Relaxed structures: I4/mmm TiAl3(112) on Pnma LaCrO3(001)

3 cells of TiAl3(112) on 2 of LaCrO3(001), with [1-10] along [100]; the film is strained by +2.1% and +1.4% in the plane and −0.4% along its normal. The learned potential PET-MAD placed the film on the substrate, for up to three pairs of terminations. DFT then relaxed up to 6 Å on each side of the interface, with the rest of the substrate held and the rest of the film rigid, and the same atoms of each slab alone.

The interface (54 Al, 28 Cr, 28 La, 84 O and 18 Ti atoms), relaxed in r2SCAN+rVV10:
212
Lattice="5.47 0 0 0 15.4801 0 0 0 44.8" pbc="T T F"
O 1.794 0.043 6.527
O 1.793 3.828 6.527
O 1.794 7.783 6.527
O 1.793 11.568 6.527
O 5.209 5.806 7.122
O 5.209 13.546 7.122
La 2.776 1.939 7.462
Cr 0.193 3.94 7.536
La 2.721 5.809 7.451
Cr 0.194 7.673 7.536
La 2.776 9.679 7.462
Cr 0.193 11.68 7.536
La 2.721 13.549 7.451
Cr 0.194 15.414 7.536
O 5.343 1.934 7.595
O 5.343 9.674 7.595
O 4.014 4.019 8.707
O 4.016 7.591 8.709
O 4.014 11.759 8.707
O 4.016 15.331 8.709
O 1.202 4.15 9.136
O 1.204 7.454 9.134
O 1.202 11.89 9.136
O 1.204 15.194 9.134
O 2.621 1.935 9.876
O 2.621 9.675 9.876
La 0.065 1.936 10.23
La 0.065 9.676 10.23
Cr 2.744 0.012 10.263
Cr 2.744 3.859 10.264
La 5.336 5.805 10.251
Cr 2.744 7.752 10.263
Cr 2.744 11.599 10.264
La 5.336 13.545 10.251
O 2.85 5.805 10.612
O 2.85 13.545 10.612
O 4.228 0.302 11.517
O 4.228 3.567 11.517
O 4.228 8.042 11.517
O 4.228 11.307 11.517
O 1.499 0.288 11.783
O 1.499 3.582 11.783
O 1.499 8.028 11.783
O 1.499 11.322 11.783
O 0.043 5.805 12.647
O 0.043 13.545 12.647
Cr 0 0 13.031
La 2.846 1.935 13.004
Cr 0 3.87 13.031
Cr 0 7.74 13.031
La 2.846 9.675 13.004
Cr 0 11.61 13.031
La 2.624 5.805 13.057
La 2.624 13.545 13.057
O 5.427 1.935 13.415
O 5.427 9.675 13.415
O 3.971 4.158 14.278
O 3.971 7.452 14.278
O 3.971 11.898 14.278
O 3.971 15.192 14.278
O 1.236 4.158 14.54
O 1.236 7.452 14.54
O 1.236 11.898 14.54
O 1.236 15.192 14.54
O 2.692 1.935 15.403
O 2.692 9.675 15.403
Cr 2.735 0 15.787
La 0.111 1.935 15.813
Cr 2.735 3.87 15.787
La 5.359 5.805 15.761
Cr 2.735 7.74 15.787
La 0.111 9.675 15.813
Cr 2.735 11.61 15.787
La 5.359 13.545 15.761
O 2.778 5.805 16.171
O 2.778 13.545 16.171
O 4.234 0.288 17.034
O 4.234 3.582 17.034
O 4.234 8.028 17.034
O 4.234 11.322 17.034
O 1.499 0.288 17.296
O 1.499 3.582 17.296
O 1.499 8.028 17.296
O 1.499 11.322 17.296
O 0.043 5.805 18.16
O 0.043 13.545 18.16
Cr 0 0 18.544
La 2.846 1.935 18.517
Cr 0 3.87 18.544
Cr 0 7.74 18.544
La 2.846 9.675 18.517
Cr 0 11.61 18.544
La 2.624 5.805 18.57
La 2.624 13.545 18.57
O 5.427 1.935 18.927
O 5.427 9.675 18.927
O 3.958 4.149 19.761
O 3.956 7.477 19.783
O 3.946 11.862 19.763
O 3.962 15.217 19.779
O 1.227 4.142 20.071
O 1.227 7.469 20.072
O 1.223 11.87 20.057
O 1.226 15.218 20.056
O 2.706 1.937 20.907
O 2.673 9.668 20.946
La 5.347 13.527 21.239
Cr 2.738 0.027 21.287
La 0.137 1.917 21.308
Cr 2.76 3.855 21.28
La 5.373 5.819 21.302
Cr 2.745 7.749 21.32
La 0.128 9.659 21.319
Cr 2.737 11.584 21.294
O 2.792 5.802 21.636
O 2.782 13.546 21.559
O 4.213 0.306 22.546
O 4.302 3.599 22.487
O 4.286 8.02 22.512
O 4.271 11.304 22.492
O 1.513 0.32 22.849
O 1.591 3.547 22.839
O 1.537 8.022 22.909
O 1.522 11.331 22.876
O 0.108 13.527 23.587
O 0.156 5.825 23.705
La 2.583 13.554 23.883
La 2.914 1.934 24.022
Cr 0.04 3.767 24.026
La 2.662 5.772 23.994
La 2.889 9.693 24.019
Cr 5.468 0.009 24.097
Cr 5.444 11.667 24.131
Cr 5.464 7.721 24.178
O 5.371 9.701 24.685
O 3.736 7.554 25.126
O 3.753 11.947 25.065
O 3.964 3.994 25.175
O 3.879 15.055 25.304
O 1.167 3.663 25.727
Ti 5.38 9.668 26.65
Al 2.454 15.213 26.704
Ti 4.907 4.503 26.842
Al 3.916 12.232 26.839
Al 0.992 2.085 26.86
Al 0.992 7.117 26.922
Al 3.724 7.114 26.89
Al 1.09 12.321 26.871
Ti 5.169 14.968 26.874
Al 2.203 4.673 27.002
Al 3.752 2.033 27.225
Al 2.564 9.876 27.177
Ti 2.494 13.434 28.997
Al 1.086 0.56 29.147
Al 5.14 8.267 29.122
Al 3.817 0.477 29.237
Ti 2.43 3.132 29.22
Al 5.172 3.162 29.224
Al 1.018 5.697 29.21
Al 3.765 5.681 29.198
Ti 2.401 8.217 29.186
Al 1.079 10.844 29.177
Al 3.862 10.855 29.23
Al 5.225 13.455 29.15
Al 2.434 1.624 31.44
Ti 5.173 1.62 31.441
Al 1.078 4.203 31.443
Al 3.802 4.201 31.442
Al 2.434 6.784 31.44
Ti 5.173 6.78 31.441
Al 1.078 9.363 31.443
Al 3.802 9.361 31.442
Al 2.434 11.944 31.44
Ti 5.173 11.94 31.441
Al 1.078 14.523 31.443
Al 3.802 14.521 31.442
Ti 2.438 0.15 33.714
Al 5.169 0.153 33.714
Al 1.067 2.731 33.715
Al 3.813 2.732 33.716
Ti 2.438 5.31 33.714
Al 5.169 5.313 33.714
Al 1.067 7.891 33.715
Al 3.813 7.893 33.716
Ti 2.438 10.47 33.714
Al 5.169 10.473 33.714
Al 1.067 13.05 33.715
Al 3.813 13.053 33.716
Al 2.44 3.851 35.941
Al 2.44 9.011 35.941
Al 2.44 14.171 35.941
Al 1.081 1.254 35.982
Al 3.8 1.253 35.984
Ti 5.176 3.821 36.031
Al 1.081 6.414 35.982
Al 3.8 6.413 35.984
Ti 5.176 8.981 36.031
Al 1.081 11.574 35.982
Al 3.8 11.573 35.984
Ti 5.176 14.141 36.031
Ti 2.441 2.396 38.184
Al 1.116 4.904 38.238
Al 3.767 4.902 38.24
Ti 2.441 7.556 38.184
Al 1.116 10.064 38.238
Al 3.767 10.062 38.24
Ti 2.441 12.716 38.184
Al 1.116 15.224 38.238
Al 3.767 15.222 38.24
Al 5.179 2.155 38.285
Al 5.179 7.315 38.285
Al 5.179 12.475 38.285

The strained slab of I4/mmm TiAl3(112) alone (54 Al and 18 Ti atoms), relaxed in r2SCAN+rVV10:
72
Lattice="5.47 0 0 0 15.4801 0 0 0 25.6" pbc="T T F"
Al 2.178 4.684 7.049
Al 2.178 9.844 7.049
Al 2.178 15.004 7.049
Al 0.758 1.927 7.133
Al 3.596 1.928 7.133
Al 0.758 7.087 7.133
Al 3.596 7.088 7.133
Al 0.758 12.247 7.133
Al 3.596 12.248 7.133
Ti 4.912 4.463 7.207
Ti 4.912 9.623 7.207
Ti 4.912 14.783 7.207
Ti 2.177 3.026 9.329
Ti 2.177 8.186 9.329
Ti 2.177 13.346 9.329
Al 0.794 0.434 9.392
Al 3.559 0.434 9.392
Al 4.912 2.998 9.428
Al 0.794 5.594 9.392
Al 3.559 5.594 9.392
Al 4.912 8.158 9.428
Al 0.794 10.754 9.392
Al 3.559 10.754 9.392
Al 4.912 13.318 9.428
Al 2.173 1.538 11.663
Ti 4.912 1.535 11.663
Al 0.817 4.117 11.665
Al 3.541 4.115 11.664
Al 2.173 6.698 11.663
Ti 4.912 6.695 11.663
Al 0.817 9.277 11.665
Al 3.541 9.275 11.664
Al 2.173 11.858 11.663
Ti 4.912 11.855 11.663
Al 0.817 14.437 11.665
Al 3.541 14.435 11.664
Ti 2.177 0.064 13.937
Al 4.908 0.068 13.936
Al 0.806 2.645 13.938
Al 3.552 2.647 13.939
Ti 2.177 5.224 13.937
Al 4.908 5.228 13.936
Al 0.806 7.805 13.938
Al 3.552 7.807 13.939
Ti 2.177 10.384 13.937
Al 4.908 10.388 13.936
Al 0.806 12.965 13.938
Al 3.552 12.967 13.939
Al 0.82 1.168 16.204
Al 3.539 1.167 16.206
Al 2.179 3.765 16.163
Al 0.82 6.328 16.204
Al 3.539 6.327 16.206
Al 2.179 8.925 16.163
Al 0.82 11.488 16.204
Al 3.539 11.488 16.206
Al 2.179 14.085 16.163
Ti 4.915 3.735 16.253
Ti 4.915 8.895 16.253
Ti 4.915 14.055 16.253
Ti 2.179 2.31 18.407
Ti 2.179 7.47 18.407
Ti 2.179 12.63 18.407
Al 4.918 2.069 18.507
Al 0.855 4.818 18.46
Al 3.506 4.816 18.462
Al 4.918 7.229 18.507
Al 0.855 9.978 18.46
Al 3.506 9.976 18.462
Al 4.918 12.389 18.507
Al 0.855 15.138 18.46
Al 3.506 15.136 18.462

The interface (54 Al, 28 Cr, 28 La, 84 O and 18 Ti atoms), relaxed in r2SCAN+rVV10:
212
Lattice="5.47 0 0 0 15.4801 0 0 0 46.08" pbc="T T F"
O 1.65 0.004 7.138
O 1.65 7.744 7.138
O 3.454 3.739 7.154
O 3.454 11.479 7.154
O 0.12 5.613 7.816
O 0.12 13.353 7.816
Cr 5.076 3.85 8.133
La 2.562 5.69 8.108
Cr 5.076 11.59 8.133
La 2.562 13.43 8.108
La 2.62 1.831 8.187
Cr 0.14 7.607 8.196
La 2.62 9.57 8.187
Cr 0.14 15.347 8.196
O 0.037 2.012 8.32
O 0.037 9.752 8.32
O 3.946 7.514 9.079
O 3.946 15.254 9.079
O 1.419 4.057 9.63
O 1.419 11.797 9.63
O 4.206 4.102 9.774
O 1.152 7.548 9.834
O 4.206 11.842 9.774
O 1.152 15.288 9.834
O 2.765 1.885 10.605
O 2.765 9.625 10.605
La 0.054 2.004 10.919
La 0.054 9.744 10.919
Cr 2.708 0.004 11.005
Cr 2.751 3.859 10.983
La 5.424 5.774 10.951
Cr 2.708 7.744 11.005
Cr 2.751 11.599 10.983
La 5.424 13.514 10.951
O 2.8 5.841 11.312
O 2.8 13.581 11.312
O 4.273 0.262 12.157
O 4.273 8.002 12.157
O 4.188 3.568 12.322
O 4.188 11.308 12.322
O 1.499 0.288 12.49
O 1.499 3.582 12.49
O 1.499 8.028 12.49
O 1.499 11.322 12.49
O 0.043 5.805 13.354
O 0.043 13.545 13.354
Cr 0 0 13.738
La 2.846 1.935 13.711
Cr 0 3.87 13.738
Cr 0 7.74 13.738
La 2.846 9.675 13.711
Cr 0 11.61 13.738
La 2.624 5.805 13.764
La 2.624 13.545 13.764
O 5.427 1.935 14.122
O 5.427 9.675 14.122
O 3.971 4.158 14.985
O 3.971 7.452 14.985
O 3.971 11.898 14.985
O 3.971 15.192 14.985
O 1.236 4.158 15.247
O 1.236 7.452 15.247
O 1.236 11.898 15.247
O 1.236 15.192 15.247
O 2.692 1.935 16.11
O 2.692 9.675 16.11
Cr 2.735 0 16.494
La 0.111 1.935 16.52
Cr 2.735 3.87 16.494
La 5.359 5.805 16.468
Cr 2.735 7.74 16.494
La 0.111 9.675 16.52
Cr 2.735 11.61 16.494
La 5.359 13.545 16.468
O 2.778 5.805 16.878
O 2.778 13.545 16.878
O 4.234 0.288 17.741
O 4.234 3.582 17.741
O 4.234 8.028 17.741
O 4.234 11.322 17.741
O 1.499 0.288 18.003
O 1.499 3.582 18.003
O 1.499 8.028 18.003
O 1.499 11.322 18.003
O 0.043 5.805 18.867
O 0.043 13.545 18.867
La 2.846 1.935 19.224
La 2.846 9.675 19.224
Cr 0 0 19.25
Cr 0 3.87 19.25
La 2.624 5.805 19.277
Cr 0 7.74 19.25
Cr 0 11.61 19.25
La 2.624 13.545 19.277
O 5.427 1.935 19.634
O 5.427 9.675 19.634
O 3.935 7.473 20.433
O 3.995 11.894 20.506
O 3.935 15.232 20.475
O 4.055 4.102 20.586
O 1.322 4.144 20.651
O 1.246 11.893 20.744
O 1.2 7.494 20.774
O 1.192 15.231 20.802
O 2.7 1.927 21.666
O 2.717 9.682 21.683
La 5.408 5.78 21.945
Cr 2.731 0.017 22.017
La 0.021 1.923 22.008
Cr 2.693 3.843 21.999
Cr 2.75 7.731 21.96
Cr 2.738 11.631 21.987
La 5.373 13.554 22.031
La 0.113 9.694 22.079
O 2.75 5.786 22.245
O 2.768 13.567 22.307
O 4.268 7.928 23.146
O 4.284 0.253 23.21
O 1.249 3.55 23.282
O 4.176 11.456 23.324
O 4.003 3.617 23.521
O 1.512 11.389 23.472
O 1.538 0.213 23.639
O 1.606 7.926 23.56
O 5.448 5.794 24.331
O 0.048 13.536 24.504
La 2.821 5.838 24.593
La 2.882 9.674 24.638
Cr 0.042 7.717 24.739
La 2.66 13.567 24.663
La 2.732 1.974 24.752
Cr 0.046 3.923 24.834
O 5.409 9.644 24.808
Cr 0.012 11.562 24.813
Cr 5.449 15.472 24.903
O 0.025 1.969 25.388
O 1.714 4.191 25.789
O 3.723 15.384 25.814
O 3.961 7.47 26.016
O 1.36 11.535 26.331
Ti 5.427 1.998 27.366
Al 2.584 7.589 27.396
Al 1.36 4.716 27.483
Al 4.209 4.537 27.638
Ti 5.309 7.274 27.555
Al 1.232 9.931 27.625
Al 2.612 12.418 27.605
Ti 5.338 12.364 27.591
Al 1.169 14.925 27.618
Al 3.918 14.908 27.56
Al 3.998 9.972 27.79
Al 2.685 2.231 27.881
Ti 2.702 5.778 29.672
Al 5.368 0.589 29.814
Al 1.254 3.212 29.845
Ti 2.635 0.546 29.861
Al 4.051 3.175 29.929
Al 5.426 5.806 29.859
Al 3.996 8.344 29.852
Al 1.271 8.361 29.861
Ti 2.628 10.953 29.902
Al 5.374 10.976 29.917
Al 1.269 13.485 29.865
Al 4.014 13.497 29.889
Al 1.295 1.7 32.125
Al 4.019 1.698 32.124
Al 2.651 4.281 32.122
Ti 5.389 4.278 32.123
Al 1.295 6.86 32.125
Al 4.019 6.858 32.124
Al 2.651 9.441 32.122
Ti 5.389 9.438 32.123
Al 1.295 12.02 32.125
Al 4.019 12.018 32.124
Al 2.651 14.601 32.122
Ti 5.389 14.598 32.123
Al 1.284 0.228 34.397
Al 4.03 0.23 34.398
Ti 2.654 2.808 34.396
Al 5.386 2.811 34.396
Al 1.284 5.388 34.397
Al 4.03 5.39 34.398
Ti 2.654 7.968 34.396
Al 5.386 7.971 34.396
Al 1.284 10.548 34.397
Al 4.03 10.55 34.398
Ti 2.654 13.128 34.396
Al 5.386 13.131 34.396
Al 2.657 1.349 36.623
Al 2.657 6.508 36.623
Al 2.657 11.669 36.623
Ti 5.393 1.319 36.713
Al 1.297 3.911 36.664
Al 4.017 3.911 36.666
Ti 5.393 6.479 36.713
Al 1.297 9.071 36.664
Al 4.017 9.071 36.666
Ti 5.393 11.639 36.713
Al 1.297 14.231 36.664
Al 4.017 14.231 36.666
Al 1.332 2.402 38.92
Al 3.983 2.4 38.922
Ti 2.657 5.054 38.867
Al 1.332 7.562 38.92
Al 3.983 7.56 38.922
Ti 2.657 10.214 38.867
Al 1.332 12.722 38.92
Al 3.983 12.72 38.922
Ti 2.657 15.374 38.867
Al 5.395 4.812 38.967
Al 5.395 9.973 38.967
Al 5.395 15.133 38.967
